Relaxed structures from a DFT study of an O vacancy near the interface of amorphous HfO2 on amorphous In3GaZn2O8

They can include metastable forms and reference structures, such as a clean host or a free molecule. Learned potentials proposed many of the starting structures, and made any amorphous part.

A reaction's end (Ga10Hf40In30O159Zn20), relaxed in r2SCAN:
259
Lattice="11 0 0 0 11 0 0 0 26.6804" pbc="T T T"
O 4.298 5.738 0.291
In 1.706 9.287 0.295
O 5.052 10.98 0.469
Ga 0.808 4.094 0.726
O 3.469 8.269 0.687
O 10.451 5.38 0.836
In 9.598 1.834 0.959
Zn 5.038 1.858 1.063
O 0.395 7.771 1.098
O 6.955 5.296 1.4
Zn 6.881 7.406 1.402
O 7.38 9.658 1.449
O 8.832 7.344 1.532
In 9.607 9.376 1.81
O 0.515 2.631 1.869
O 0.69 10.207 1.914
O 1.907 5.046 1.981
In 4.823 9.521 1.985
In 3.653 6.485 2.102
In 1.785 0.982 2.177
In 8.846 5.27 2.303
Zn 7.222 0.368 2.38
O 3.525 2.176 2.378
Ga 0.729 6.473 2.405
O 9.22 0.388 2.472
O 6.354 2.222 2.529
Zn 5.928 4.093 2.481
O 9.077 3.199 2.726
O 5.372 7.606 2.724
O 3.116 10.42 2.968
Zn 3.002 3.792 3.334
O 2.124 7.34 3.28
O 4.573 5.01 3.458
O 10.501 5.868 3.635
O 5.778 10.666 3.571
Zn 4.312 0.922 3.772
In 1.555 9.235 3.793
O 10.273 9.057 3.893
Zn 7.733 2.42 3.964
In 10.927 3.466 3.961
O 0.682 1.316 4.198
O 7.864 5.611 4.208
In 9.964 0.111 4.533
In 5.757 6.57 4.653
In 9.235 7.36 4.699
O 8.01 0.671 4.945
O 1.829 3.838 4.866
O 7.265 8.07 4.899
O 3.524 1.42 5.41
In 6.649 9.921 5.375
O 7.024 3.081 5.663
O 9.751 3.672 5.655
O 3.862 6.879 5.738
Ga 8.049 4.652 5.84
O 1.879 9.156 5.854
In 1.549 1.464 6.169
In 2.598 5.245 6.232
O 6.286 5.473 6.352
O 4.741 9.722 6.39
O 10.752 0.131 6.518
O 9.871 8.007 6.572
Ga 3.412 8.425 6.607
Ga 4.239 0.462 6.808
Zn 5.465 3.578 6.835
In 7.628 1.439 6.952
Zn 0.304 9.235 6.967
O 7.483 10.365 7.253
O 5.559 1.565 7.422
O 8.773 5.373 7.436
O 0.969 5.576 7.439
O 3.781 4.161 7.511
In 10.511 4.032 7.679
O 2.719 0.471 7.827
Ga 9.109 7.114 7.942
O 0.833 2.366 7.956
O 9.049 2.337 8.125
Zn 6.442 6.044 8.149
O 2.979 8.112 8.44
In 10.342 0.62 8.559
O 6.354 4.071 8.797
O 7.516 7.586 8.783
O 0.527 9.767 8.886
Zn 1.34 6.65 8.99
In 7.038 9.705 9.144
O 10.357 7.038 9.305
Zn 5.383 1.281 9.396
Zn 2.126 2.087 9.376
In 2.633 10.026 9.371
In 4.359 4.448 9.533
O 4.867 10.366 9.682
O 7.241 1.15 9.755
In 8.001 3.341 9.791
O 10.018 4.269 9.827
O 5.309 6.411 9.782
O 9.084 10.028 9.778
O 4.008 2.451 9.935
O 2.679 5.615 10.175
Ga 10.524 8.789 10.272
O 10.446 1.222 10.535
In 3.666 7.447 10.492
O 1.309 7.865 10.732
O 2.315 0.502 10.764
Ga 9.776 5.918 10.826
In 6.962 7.054 11.045
O 1.665 2.994 11.196
O 7.984 5.255 11.235
O 6.591 9.09 11.186
In 8.543 0.57 11.261
O 9.139 7.659 11.379
In 10.623 3.058 11.612
Ga 5.084 10.096 11.629
Zn 0.753 0.372 11.841
O 8.508 2.686 11.805
O 3.49 9.066 11.765
In 3.56 1.927 11.959
In 2.095 4.839 12.06
O 10.871 9.656 12.087
O 4.067 4.04 12.19
O 10.915 5.248 12.185
O 5.413 0.879 12.328
O 5.403 6.707 12.594
In 1.414 8.282 12.784
Zn 8.094 4.218 12.945
In 9.177 8.827 13.112
O 8.054 10.72 13.059
O 10.848 1.506 13.184
Ga 5.029 5.072 13.314
O 2.269 6.413 13.508
O 2.654 0.948 13.612
O 5.225 9.82 13.712
O 1.291 3.857 13.937
O 6.448 4.038 13.889
O 10.707 7.513 13.944
Zn 5.854 7.989 13.971
Hf 6.377 0.392 14.204
O 7.737 7.899 14.189
Zn 3.361 10.251 14.271
O 9.34 4.582 14.383
Hf 0.14 5.593 14.366
Zn 9.79 0.769 14.696
Hf 1.244 2.018 14.678
O 2.216 8.695 14.751
O 4.378 5.217 15.111
O 5.217 1.955 15.335
O 8.094 0.437 15.409
Hf 3.109 6.877 15.417
O 0.455 10.92 15.394
Zn 8.501 6.794 15.463
O 10.524 2.445 15.738
O 4.877 7.895 15.678
Hf 5.917 3.897 15.829
O 1.559 5.697 16.012
O 2.591 2.407 16.234
O 7.222 5.428 16.175
O 3.083 10.61 16.243
O 5.861 10.678 16.166
O 10.08 5.963 16.269
O 7.569 2.781 16.357
Hf 9.28 3.907 16.391
Hf 1.292 9.665 16.622
Hf 4.282 0.99 16.862
O 7.6 7.811 17.074
Hf 5.793 8.863 17.167
Hf 7.8 0.901 17.315
O 2.478 7.763 17.333
O 10.764 8.274 17.386
O 0.014 4.105 17.688
Hf 0.631 6.416 17.711
O 9.449 10.626 17.676
Hf 1.86 3.316 17.859
O 5.608 4.314 18
Hf 7.031 5.964 18.124
O 8.521 4.603 18.232
O 5.945 1.285 18.283
O 9.231 2.014 18.297
O 5.293 7.304 18.432
Hf 8.991 8.751 18.363
O 1.303 10.636 18.432
O 4.461 9.896 18.452
O 7.193 9.958 18.506
O 3.462 2.048 18.572
O 2.164 5.098 18.751
O 0.937 2.046 19.088
Hf 10.478 0.513 19.225
O 8.234 7.099 19.447
Hf 3.551 8.119 19.351
Hf 5.255 2.929 19.489
Hf 9.947 3.64 19.477
O 10.64 5.894 19.513
O 1.473 7.694 19.742
Hf 2.507 0.691 20.006
O 9.981 9.431 20.007
Hf 5.888 10.615 20.01
O 6.908 2.746 20.442
O 4.572 1.079 20.634
O 3.609 6.561 20.638
O 9.851 1.891 20.713
O 8.702 4.541 20.75
Hf 1.487 5.741 20.654
O 2.733 9.721 20.678
O 5.08 9.008 20.879
O 0.677 0.161 20.968
O 0.462 3.956 20.994
O 4.362 3.787 21.079
Hf 9.253 6.391 21.123
Hf 0.708 9.066 21.192
O 7.336 10.72 21.317
O 2.33 1.941 21.626
O 0.075 6.982 21.881
Hf 0.34 2.118 22.088
Hf 7.492 3.624 22.11
O 8.033 7.673 22.072
O 6.369 5.321 22.3
Hf 4.347 5.564 22.279
O 2.212 5.636 22.528
Hf 4.152 2.172 22.639
Hf 3.9 9.16 22.585
Hf 8.226 9.594 22.625
O 1.97 8.569 22.786
O 10.239 9.423 22.769
O 4.195 0.067 23.051
O 8.763 5.354 23.075
O 6.187 2.391 23.19
O 4.815 7.41 23.247
O 8.918 2.633 23.262
O 4.011 4.049 23.586
O 0.619 0.676 23.707
O 0.458 3.254 23.778
Hf 7.212 6.677 23.804
Hf 1.31 6.894 23.83
O 7.262 8.735 24.2
O 8.637 10.97 24.192
O 3.222 1.858 24.515
Hf 9.747 4.188 24.529
Hf 7.526 1.711 24.668
Hf 10.501 10.252 24.697
O 3.76 9.214 24.797
O 6.126 0.221 24.88
O 5.71 5.782 24.944
O 10.886 5.919 24.86
O 2.796 6.31 24.983
Hf 4.111 0.131 25.243
O 0.579 8.505 25.219
Hf 1.178 1.871 25.289
O 8.008 3.555 25.421
O 8.35 6.363 25.458
Hf 3.847 4.3 25.578
Hf 4.454 7.396 25.605
O 10.573 3.098 26.145
Hf 7.258 9.919 26.073
O 10.829 0.556 26.189
O 2.138 3.531 26.248
O 9.264 9.174 26.181
O 5.274 3.123 26.309
Zn 6.729 4.699 26.281
Hf 9.996 7.129 26.339
O 2.366 0.306 26.418
O 6.07 8.255 26.466
O 7.932 0.982 26.583
